Relaxed structures from a DFT study of As on C's site next to N on C's site in C (Fd-3m)

They can include metastable forms and reference structures, such as a clean host or a free molecule. Learned potentials proposed many of the starting structures, and made any amorphous part.

A periodic cell (AsC254N, charge +2), relaxed in HSE06:
256
Lattice="-7.0913 7.0913 7.0913 7.0913 -7.0913 7.0913 7.0913 7.0913 -7.0913" pbc="T T T"
C 6.203 6.203 -6.201
C 7.087 5.32 -5.316
C 5.318 7.091 -5.316
C 6.201 4.433 -4.432
C 4.431 6.205 -4.432
C 7.083 3.548 -3.543
C 5.316 5.318 -3.546
C 2.663 2.659 -2.658
C 6.2 2.66 -2.658
C 4.431 4.428 -2.662
C 7.963 4.438 -2.652
C 6.201 6.206 -2.66
C 4.431 7.977 -2.663
C 9.702 2.668 -2.612
C 3.547 1.773 -1.772
C 7.085 1.775 -1.77
C 10.637 1.78 -1.759
C 1.777 3.543 -1.771
C 5.316 3.545 -1.772
C 3.545 5.31 -1.781
C 7.083 5.322 -1.768
C 5.316 7.089 -1.778
C 3.543 8.861 -1.78
C 8.832 3.551 -1.74
C 2.662 0.888 -0.885
C 6.203 0.89 -0.888
C 9.749 0.882 -0.881
C 0.898 2.66 -0.874
C 4.431 2.659 -0.886
C 7.961 2.661 -0.871
C 2.66 4.428 -0.888
C 6.201 4.431 -0.883
C 4.43 6.189 -0.902
C 2.653 7.971 -0.9
C 0.003 -0.004 0.007
C 3.547 0.004 -0.001
C 7.095 0.008 -0.004
C 10.639 -0.002 0.005
C 1.778 1.772 0.006
C 5.317 1.775 0
C 8.862 1.776 0.004
C 0.001 3.543 0.005
C 3.545 3.543 0
C 7.082 3.546 0.009
C 1.768 5.31 -0.004
C 5.314 5.314 -0.001
C 3.54 7.059 -0.031
C 1.744 8.858 -0.027
C 4.423 7.931 0.839
C 2.617 9.742 0.845
C 2.657 -0.881 0.885
C 6.211 -0.872 0.881
C 9.754 -0.884 0.888
C 0.887 0.887 0.89
C 4.432 0.89 0.886
C 7.98 0.89 0.887
C 11.523 0.886 0.891
C -0.886 2.659 0.891
C 2.661 2.659 0.889
C 6.201 2.66 0.89
C 9.749 2.66 0.891
C 0.884 4.428 0.888
C 4.431 4.428 0.886
C 7.975 4.431 0.89
C 2.651 6.19 0.88
C 6.209 6.2 0.886
C 0.871 7.971 0.881
C 0.88 11.525 0.885
C 3.418 8.72 1.647
C 3.546 -1.758 1.774
C 10.639 -1.772 1.773
C 7.123 -1.741 1.768
C 1.77 0.004 1.775
C 5.32 0.008 1.771
C 8.872 0.008 1.773
C -0.001 1.773 1.775
C 3.546 1.774 1.774
C 7.091 1.775 1.773
C 10.637 1.774 1.775
C -1.775 3.544 1.775
C 1.772 3.543 1.773
C 5.316 3.543 1.774
C 8.863 3.546 1.776
C -0.009 5.31 1.773
C 3.541 5.31 1.77
C 7.092 5.314 1.776
C 1.74 7.059 1.768
C 5.311 7.078 1.774
C -0.008 8.861 1.771
C -1.775 10.636 1.774
C 1.757 10.636 1.774
C 9.754 -2.659 2.659
C 2.617 -2.618 2.668
C 6.251 -2.611 2.651
C 0.872 -0.873 2.661
C 4.432 -0.875 2.66
C 7.993 -0.871 2.658
C -0.89 0.889 2.66
C 2.658 0.89 2.66
C 6.205 0.89 2.659
C 9.753 0.89 2.659
C -2.66 2.659 2.66
C 0.886 2.659 2.66
C 4.431 2.659 2.659
C 7.977 2.659 2.66
C -0.891 4.428 2.659
C 2.658 4.428 2.659
C 6.205 4.428 2.66
C -2.66 6.205 2.66
C 0.87 6.189 2.658
C 4.431 6.191 2.659
C 2.611 7.931 2.651
C -0.891 7.977 2.659
C -2.66 9.751 2.659
C 0.874 9.75 2.66
C 5.319 -1.756 3.547
C 8.867 -1.772 3.543
C -0.008 0.007 3.546
C 3.543 0.008 3.549
C 7.093 0.005 3.544
C 10.636 0 3.544
C -1.775 1.774 3.544
C 1.772 1.775 3.545
C 5.317 1.774 3.545
C 8.864 1.773 3.544
C -3.546 3.545 3.545
C 0 3.545 3.544
C 3.546 3.543 3.544
C 7.091 3.543 3.546
C -1.774 5.318 3.544
C 1.771 5.314 3.543
C 5.32 5.309 3.548
C -3.544 7.091 3.546
C -0.006 7.089 3.544
C 3.545 7.078 3.539
C -1.775 8.865 3.545
C 1.755 8.863 3.547
C -3.544 10.636 3.544
C 1.744 -1.745 3.553
C 3.418 -3.419 3.69
C 7.982 -2.658 4.437
C 2.653 -0.872 4.439
C 6.207 -0.879 4.435
C 9.75 -0.889 4.429
C 0.884 0.89 4.431
C 4.431 0.89 4.433
C 7.975 0.888 4.429
C -0.886 2.66 4.429
C 2.662 2.66 4.429
C 6.201 2.659 4.429
C 9.749 2.659 4.429
C -2.66 4.433 4.429
C 0.889 4.431 4.429
C 4.432 4.428 4.433
C 7.978 4.429 4.431
C -4.43 6.203 4.431
C -0.888 6.206 4.429
C 2.658 6.2 4.437
C 6.209 6.19 4.437
C -2.659 7.981 4.429
C 0.878 7.975 4.435
C 6.252 -4.434 4.48
C 4.423 -2.611 4.479
C 4.433 7.93 4.48
C 7.116 -5.327 5.344
C 5.311 -3.546 5.332
C 7.09 -1.773 5.318
C 1.768 0.008 5.323
C 5.316 0.005 5.321
C 8.859 -0.004 5.311
C 0.002 1.775 5.313
C 3.545 1.775 5.319
C 7.084 1.773 5.312
C -1.771 3.548 5.311
C 1.781 3.546 5.31
C 5.318 3.543 5.319
C 8.862 3.543 5.315
C -3.544 5.32 5.315
C 0.004 5.322 5.311
C 3.548 5.314 5.32
C 7.095 5.311 5.323
C -5.312 7.087 5.323
C -1.773 7.098 5.312
C 1.772 7.092 5.318
C 5.326 7.066 5.344
C 3.54 -1.741 5.351
C 6.209 -6.21 6.22
C 4.431 -4.432 6.219
C 2.651 -2.652 6.221
C 6.209 -2.658 6.21
C 0.884 -0.885 6.207
C 4.43 -0.871 6.221
C 7.975 -0.889 6.203
C -0.885 0.884 6.198
C 2.659 0.89 6.208
C 6.201 0.888 6.204
C -2.66 2.659 6.193
C 0.901 2.661 6.189
C 4.431 2.659 6.205
C 7.964 2.658 6.192
C -4.435 4.434 6.2
C -0.88 4.438 6.191
C 2.662 4.431 6.203
C 6.203 4.429 6.207
C -6.203 6.203 6.207
C -2.659 6.218 6.192
C 0.888 6.207 6.203
C 4.431 6.192 6.218
C 5.32 -5.32 7.101
C 3.541 -3.542 7.1
C 1.768 -1.768 7.1
C 5.314 -1.772 7.096
C -0.001 0.001 7.092
C 3.545 0.008 7.1
C 7.083 -0.004 7.088
C -1.773 1.772 7.074
C 1.776 1.776 7.09
C 5.316 1.773 7.092
C -3.545 3.545 7.077
C 3.547 3.546 7.091
C 7.087 3.543 7.09
C 0.031 3.551 7.06
C -5.318 5.317 7.093
C -1.767 5.346 7.064
C 1.781 5.323 7.087
C 5.319 5.312 7.098
C -0.84 2.668 7.93
C -2.652 4.474 7.936
C 4.431 -2.659 7.982
C 2.66 -0.884 7.982
C 6.201 -0.889 7.979
C 0.891 0.882 7.977
C 4.431 0.89 7.982
C 2.663 2.66 7.977
C 6.201 2.659 7.977
C 0.901 4.439 7.971
C 4.432 4.43 7.98
C -1.629 3.672 8.738
C 3.545 -1.772 8.867
C 1.777 -0.002 8.867
C 5.316 0 8.865
C 0.013 1.78 8.865
C 3.547 1.774 8.866
C 1.781 3.549 8.861
As -2.678 2.677 9.733
C 2.661 -2.662 9.751
C 0.898 -0.899 9.75
C -0.839 0.839 9.752
C 2.663 0.886 9.751
C 0.899 2.659 9.751
C 1.778 -1.779 10.638
C 0.025 -0.025 10.646
C 1.781 1.771 10.639
C 0.013 3.545 10.63
N -1.657 1.657 10.753
C 0.9 0.882 11.528

A periodic cell (AsC254N, charge +1, net moment 1 μB), relaxed in HSE06:
256
Lattice="-7.0913 7.0913 7.0913 7.0913 -7.0913 7.0913 7.0913 7.0913 -7.0913" pbc="T T T"
C 7.088 5.32 -5.318
C 5.319 7.092 -5.32
C 6.203 4.432 -4.433
C 4.434 6.206 -4.434
C 7.086 3.546 -3.544
C 5.318 5.318 -3.547
C 3.552 7.096 -3.548
C 2.661 2.661 -2.658
C 4.432 4.428 -2.664
C 7.968 4.434 -2.654
C 2.67 6.213 -2.663
C 6.203 6.204 -2.661
C 4.435 7.978 -2.663
C 9.712 2.664 -2.614
C 3.545 1.772 -1.773
C 7.087 1.772 -1.771
C 5.317 3.541 -1.776
C 1.784 3.552 -1.769
C 3.549 5.312 -1.782
C 7.086 5.318 -1.771
C 5.318 7.088 -1.778
C 3.545 8.862 -1.779
C 8.838 3.547 -1.743
C 2.658 0.887 -0.886
C 6.204 0.888 -0.888
C 0.907 2.662 -0.865
C 4.431 2.656 -0.888
C 7.966 2.658 -0.874
C 2.664 4.43 -0.887
C 6.202 4.423 -0.891
C 0.888 6.212 -0.884
C 4.432 6.187 -0.903
C 7.976 6.204 -0.885
C 2.654 7.972 -0.9
C 6.207 7.973 -0.892
C 3.546 0.002 -0.002
C 7.095 0.006 -0.004
C 1.782 1.774 0.01
C 5.318 1.772 -0.001
C 8.868 1.773 -0.001
C 3.547 3.54 -0.001
C 7.085 3.541 0.005
C 0.003 3.552 0.012
C 1.77 5.312 -0.002
C 5.316 5.3 -0.012
C 8.861 5.32 0.008
C 3.54 7.059 -0.031
C 7.088 7.085 -0.001
C 1.745 8.859 -0.027
C 5.318 8.86 -0.013
C 3.547 10.633 -0.009
C 4.422 7.927 0.84
C 2.617 9.736 0.845
C 2.658 -0.884 0.886
C 6.213 -0.872 0.882
C 9.755 -0.885 0.886
C 0.887 0.887 0.886
C 4.432 0.888 0.886
C 7.984 0.889 0.884
C 11.526 0.887 0.885
C -0.885 2.661 0.889
C 2.663 2.656 0.891
C 6.202 2.656 0.888
C 9.754 2.659 0.886
C 0.885 4.43 0.892
C 4.431 4.419 0.882
C 7.977 4.426 0.888
C -0.891 6.213 0.898
C 2.652 6.188 0.88
C 6.204 6.175 0.867
C 0.872 7.972 0.882
C 0.883 11.524 0.886
C 3.421 8.737 1.649
C 5.314 7.034 1.741
C 3.55 -1.763 1.778
C 10.64 -1.773 1.772
C 7.124 -1.736 1.77
C 1.77 0.002 1.774
C 5.321 0.007 1.771
C 8.875 0.011 1.771
C -0.001 1.772 1.773
C 3.547 1.772 1.775
C 7.094 1.773 1.771
C 10.641 1.775 1.772
C -1.774 3.545 1.775
C 1.771 3.54 1.774
C 5.317 3.538 1.772
C 8.866 3.543 1.773
C -0.009 5.312 1.777
C 3.538 5.297 1.766
C 7.092 5.304 1.771
C -1.776 7.096 1.78
C 1.741 7.059 1.768
C -0.007 8.862 1.773
C -1.775 10.635 1.775
C 1.763 10.633 1.775
C 4.422 6.168 2.65
C 2.612 7.927 2.65
C 6.212 7.87 2.641
C 9.755 -2.656 2.66
C 2.631 -2.627 2.672
C 6.26 -2.602 2.657
C 0.876 -0.877 2.66
C 4.434 -0.874 2.662
C 7.998 -0.865 2.658
C -0.889 0.888 2.658
C 2.658 0.888 2.66
C 6.207 0.89 2.658
C 9.758 0.892 2.657
C -2.658 2.659 2.659
C 0.884 2.656 2.659
C 4.432 2.655 2.66
C 7.98 2.657 2.658
C -0.892 4.428 2.66
C 2.654 4.419 2.659
C 6.205 4.421 2.658
C 9.753 4.428 2.66
C -2.662 6.206 2.662
C 0.869 6.187 2.66
C 7.988 6.186 2.659
C -0.891 7.978 2.663
C 0.878 9.749 2.66
C -2.661 9.751 2.661
C 8.884 -1.753 3.546
C -0.006 0.004 3.545
C 3.543 0.007 3.549
C 7.096 0.009 3.544
C -1.773 1.773 3.544
C 1.771 1.772 3.546
C 5.317 1.773 3.545
C 8.867 1.774 3.543
C -3.544 3.544 3.545
C -0.004 3.541 3.545
C 3.545 3.538 3.545
C 7.092 3.54 3.545
C -1.775 5.318 3.546
C 1.76 5.3 3.544
C 5.317 5.299 3.545
C 8.869 5.309 3.546
C 3.513 7.034 3.542
C -3.548 7.092 3.547
C -0.006 7.088 3.546
C 7.108 7.054 3.547
N 5.313 8.532 3.541
C -1.775 8.865 3.546
C 1.759 8.86 3.546
C -3.545 10.636 3.545
C 7.126 -3.502 3.562
C 1.752 -1.751 3.552
C 5.322 -1.75 3.55
C 3.439 -3.427 3.693
C 8.011 -2.624 4.436
C 2.654 -0.872 4.441
C 6.21 -0.872 4.438
C 0.884 0.888 4.432
C 4.431 0.89 4.435
C 7.978 0.89 4.429
C -0.888 2.657 4.43
C 2.66 2.656 4.43
C 6.202 2.657 4.43
C 9.751 2.659 4.43
C -2.661 4.432 4.431
C 0.881 4.423 4.43
C 4.43 4.421 4.433
C 7.979 4.426 4.432
C -0.889 6.204 4.431
C 2.639 6.175 4.432
C 6.208 6.18 4.436
C 4.413 7.87 4.44
C -2.661 7.979 4.431
C 0.88 7.973 4.434
C -0.889 9.749 4.432
C 4.429 -2.602 4.488
C 6.355 -4.244 4.583
C 7.105 -5.292 5.333
C 7.098 -1.756 5.326
C 1.768 0.006 5.323
C 5.316 0.009 5.324
C 8.865 0.002 5.312
C 0.001 1.772 5.315
C 3.543 1.773 5.322
C 7.084 1.774 5.312
C -1.772 3.546 5.314
C 1.777 3.541 5.313
C 5.317 3.54 5.32
C 8.863 3.542 5.316
C -3.546 5.32 5.316
C 0.001 5.318 5.314
C 3.543 5.304 5.32
C 7.094 5.307 5.322
C -1.774 7.096 5.313
C 1.771 7.085 5.316
C 5.319 7.054 5.336
C 3.559 8.86 5.314
C 5.334 -3.502 5.354
C 3.542 -1.736 5.352
C 6.202 -6.198 6.2
C 4.444 -4.428 6.205
C 2.655 -2.652 6.219
C 6.208 -2.624 6.238
C 4.43 -0.865 6.226
C 2.656 0.889 6.211
C 6.201 0.89 6.206
C -2.659 2.658 6.197
C 0.898 2.658 6.194
C 4.43 2.657 6.208
C 7.964 2.657 6.192
C -4.433 4.433 6.202
C -0.882 4.434 6.195
C 2.66 4.426 6.205
C 6.204 4.426 6.207
C -2.659 6.215 6.195
C 0.887 6.204 6.204
C 4.432 6.186 6.216
C 7.976 6.204 6.204
C 2.665 7.97 6.202
C 7.091 -7.089 7.088
C 5.321 -5.317 7.091
C 3.547 -3.544 7.094
C 5.318 -1.753 7.112
C 3.543 0.011 7.103
C 7.084 0.002 7.092
C 1.771 1.773 7.096
C 5.316 1.774 7.095
C 0.029 3.547 7.066
C 3.545 3.543 7.094
C 7.088 3.542 7.091
C -5.318 5.318 7.092
C -1.767 5.341 7.071
C 1.78 5.32 7.089
C 5.318 5.309 7.097
C 3.55 7.087 7.092
C -0.842 2.664 7.94
C -2.648 4.464 7.95
C 4.433 -2.656 7.983
C 2.658 -0.885 7.983
C 0.883 0.879 7.985
C 4.429 0.892 7.986
C 2.658 2.659 7.982
C 6.202 2.659 7.979
C 0.9 4.439 7.974
C 4.432 4.428 7.981
C 6.204 6.205 7.976
C -1.626 3.664 8.759
C 3.544 -1.773 8.868
C 1.773 -0.004 8.869
C -0.005 1.769 8.878
C 3.544 1.775 8.869
C 1.774 3.548 8.867
C 2.657 0.887 9.754
As -2.633 2.636 9.777
C 0.886 2.663 9.764
C 1.772 1.774 10.64
C 2.657 -0.886 11.523
C 0.88 0.893 11.521
C 1.769 0.002 12.41

A periodic cell (AsC254N), relaxed in HSE06:
256
Lattice="-7.0913 7.0913 7.0913 7.0913 -7.0913 7.0913 7.0913 7.0913 -7.0913" pbc="T T T"
C 7.091 5.32 -5.319
C 6.205 4.432 -4.432
C 4.436 6.207 -4.434
C 6.202 7.979 -4.436
C 7.091 3.546 -3.544
C 5.319 5.318 -3.548
C 3.557 7.1 -3.547
C 7.085 7.095 -3.547
C 4.431 4.429 -2.664
C 7.972 4.435 -2.655
C 2.675 6.22 -2.662
C 6.204 6.204 -2.661
C 4.438 7.98 -2.66
C 2.666 9.749 -2.657
C 9.722 2.667 -2.616
C 5.317 3.537 -1.781
C 3.548 5.315 -1.78
C 7.087 5.316 -1.773
C 1.779 7.099 -1.772
C 5.319 7.087 -1.775
C 3.551 8.863 -1.771
C 1.779 10.63 -1.769
C 8.844 3.546 -1.744
C 4.427 2.654 -0.893
C 7.969 2.656 -0.877
C 2.659 4.431 -0.89
C 6.202 4.415 -0.898
C 0.891 6.219 -0.881
C 4.433 6.188 -0.899
C 7.976 6.204 -0.886
C 2.663 7.976 -0.888
C 6.206 7.973 -0.887
C 0.887 9.747 -0.885
C 7.095 0.01 -0.008
C 1.758 1.776 -0.014
C 5.315 1.771 -0.005
C 8.872 1.772 -0.005
C 3.54 3.536 -0.008
C 7.087 3.536 0.001
C 1.77 5.316 -0.002
C 5.317 5.286 -0.023
C 8.861 5.32 0.008
C 0 7.099 0.007
C 3.547 7.068 -0.016
C 7.087 7.079 -0.002
C 1.768 8.862 -0.004
C 0.003 10.63 0.007
C 6.205 6.15 0.849
C 2.659 -0.885 0.887
C 6.214 -0.862 0.877
C 9.757 -0.884 0.886
C 0.878 0.888 0.875
C 4.428 0.89 0.881
C 7.987 0.891 0.881
C 11.526 0.888 0.88
C 2.649 2.655 0.877
C 6.202 2.653 0.884
C 9.758 2.659 0.882
C 0.882 4.431 0.887
C 4.427 4.41 0.875
C 7.979 4.419 0.885
C -0.89 6.22 0.903
C 2.656 6.189 0.884
C 4.434 7.936 0.865
C 0.884 7.976 0.891
C -0.885 9.749 0.894
C 2.656 9.736 0.884
C 0.891 11.522 0.891
C 5.323 6.992 1.714
C 3.496 8.782 1.724
C 3.553 -1.764 1.781
C 10.641 -1.773 1.774
C 7.13 -1.715 1.762
C 1.767 0.003 1.768
C 5.32 0.013 1.768
C 8.88 0.016 1.77
C 12.411 0.001 1.768
C -0.005 1.772 1.767
C 3.538 1.771 1.766
C 7.095 1.774 1.769
C 10.644 1.776 1.769
C 1.764 3.536 1.768
C 5.315 3.531 1.768
C 8.87 3.539 1.771
C -0.008 5.315 1.776
C 3.534 5.283 1.762
C 7.095 5.29 1.765
C -1.775 7.1 1.785
C 1.756 7.068 1.776
C 0.001 8.863 1.779
C -1.773 10.633 1.779
C 1.779 10.633 1.784
C 6.276 -2.568 2.64
C 4.415 6.143 2.643
C 6.212 7.787 2.63
C 9.754 -2.651 2.662
C 2.646 -2.633 2.677
C 0.878 -0.877 2.659
C 4.433 -0.867 2.661
C 8.004 -0.853 2.656
C 2.653 0.89 2.656
C 6.208 0.893 2.658
C 9.762 0.895 2.657
C -2.655 2.659 2.658
C 0.879 2.654 2.655
C 4.427 2.652 2.655
C 7.983 2.655 2.658
C -0.892 4.429 2.659
C 2.647 4.41 2.655
C 6.205 4.411 2.656
C 9.758 4.422 2.661
C -2.662 6.207 2.664
C 0.873 6.188 2.661
C 7.997 6.165 2.657
C 2.637 7.936 2.662
C -0.888 7.98 2.666
C 0.888 9.749 2.665
C -2.662 9.75 2.664
C 10.635 -3.545 3.545
C 8.89 -1.74 3.547
C 3.54 0.013 3.548
C 7.099 0.017 3.546
C -1.772 1.773 3.544
C 1.767 1.771 3.543
C 5.317 1.774 3.545
C 8.871 1.775 3.546
C -3.54 3.541 3.546
C -0.009 3.537 3.545
C 3.54 3.531 3.543
C 7.095 3.535 3.546
C -1.776 5.318 3.547
C 1.749 5.286 3.545
C 5.315 5.283 3.543
C 8.875 5.298 3.545
C 7.12 7.018 3.537
C -0.003 7.087 3.547
N 5.262 8.282 3.49
C -1.775 8.864 3.547
C 1.77 8.86 3.55
C 7.131 -3.451 3.559
C 1.757 -1.751 3.551
C 5.322 -1.733 3.55
C 3.486 6.992 3.551
C 3.45 -3.421 3.698
C 9.744 -4.429 4.431
C 8.015 -2.605 4.432
C 2.649 -0.862 4.442
C 6.211 -0.861 4.439
C 0.88 0.889 4.432
C 4.43 0.893 4.436
C 7.983 0.894 4.434
C -0.89 2.656 4.431
C 2.656 2.653 4.43
C 6.205 2.654 4.433
C -2.66 4.432 4.433
C 0.874 4.415 4.43
C 4.428 4.41 4.433
C 7.984 4.417 4.435
C 2.621 6.15 4.433
C -0.889 6.204 4.432
C 6.21 6.158 4.438
C 4.402 7.787 4.44
C -2.664 7.979 4.43
C 0.885 7.973 4.434
C -0.888 9.747 4.429
C 6.224 -4.19 4.452
C 4.412 -2.568 4.504
C 8.863 -3.533 5.313
C 7.101 -1.742 5.329
C 1.764 0.01 5.323
C 5.318 0.017 5.327
C -0.002 1.772 5.318
C 3.541 1.774 5.323
C 7.092 1.775 5.32
C -1.772 3.546 5.319
C 1.773 3.536 5.315
C 5.318 3.534 5.323
C -3.547 5.32 5.319
C -0.001 5.316 5.315
C 3.537 5.29 5.323
C 7.096 5.295 5.324
C 5.309 7.018 5.348
C -1.775 7.095 5.313
C 1.77 7.079 5.315
C -3.553 8.863 5.314
C -0.002 8.863 5.317
C 3.57 8.855 5.306
C 5.331 -3.451 5.359
C 3.534 -1.715 5.358
C 4.449 -4.416 6.196
C 7.958 -4.422 6.186
C 2.655 -2.647 6.219
C 6.204 -2.605 6.243
C 4.428 -0.853 6.232
C 2.653 0.891 6.215
C 6.206 0.894 6.211
C -2.655 2.658 6.207
C 0.895 2.656 6.197
C 4.43 2.655 6.211
C -4.428 4.43 6.21
C -0.883 4.435 6.2
C 2.657 4.419 6.208
C 6.207 4.417 6.213
C -2.66 6.214 6.197
C 0.886 6.204 6.204
C 4.429 6.165 6.225
C 7.973 6.202 6.201
C -4.444 7.979 6.198
C -0.887 7.981 6.199
C 2.672 7.968 6.197
C 6.183 7.985 6.176
C 5.317 -5.313 7.081
C 3.55 -3.54 7.09
C 7.085 -3.533 7.091
C 5.319 -1.74 7.118
C 3.542 0.016 7.108
C -1.769 1.769 7.09
C 1.767 1.772 7.1
C 5.318 1.775 7.099
C -3.535 3.541 7.099
C 0.028 3.547 7.072
C 3.543 3.539 7.098
C -5.317 5.318 7.093
C -1.768 5.341 7.076
C 1.78 5.32 7.089
C 5.317 5.298 7.103
C -3.551 7.094 7.087
C 3.552 7.082 7.092
C 7.084 7.097 7.075
C 6.203 -4.429 7.972
C 4.434 -2.651 7.983
C 2.658 -0.884 7.985
C 0.878 0.876 7.991
C 4.429 0.895 7.99
C -0.844 2.667 7.95
C 2.654 2.659 7.986
C 0.9 4.444 7.974
C 4.433 4.422 7.986
C -2.642 4.458 7.965
C 6.203 6.204 7.972
C -1.621 3.67 8.769
C 5.317 -3.545 8.863
C 3.546 -1.773 8.869
C 1.772 -0.009 8.871
C -0.014 1.764 8.889
C 3.541 1.776 8.872
C 1.771 3.552 8.869
C 2.652 0.888 9.754
C 0.877 2.676 9.769
As -2.437 2.642 9.973
C 3.54 0.001 10.639
C 1.761 1.778 10.637
C 2.653 -0.887 11.522
C 0.857 0.894 11.502
C 1.756 0.005 12.403
C -0.056 1.818 12.355
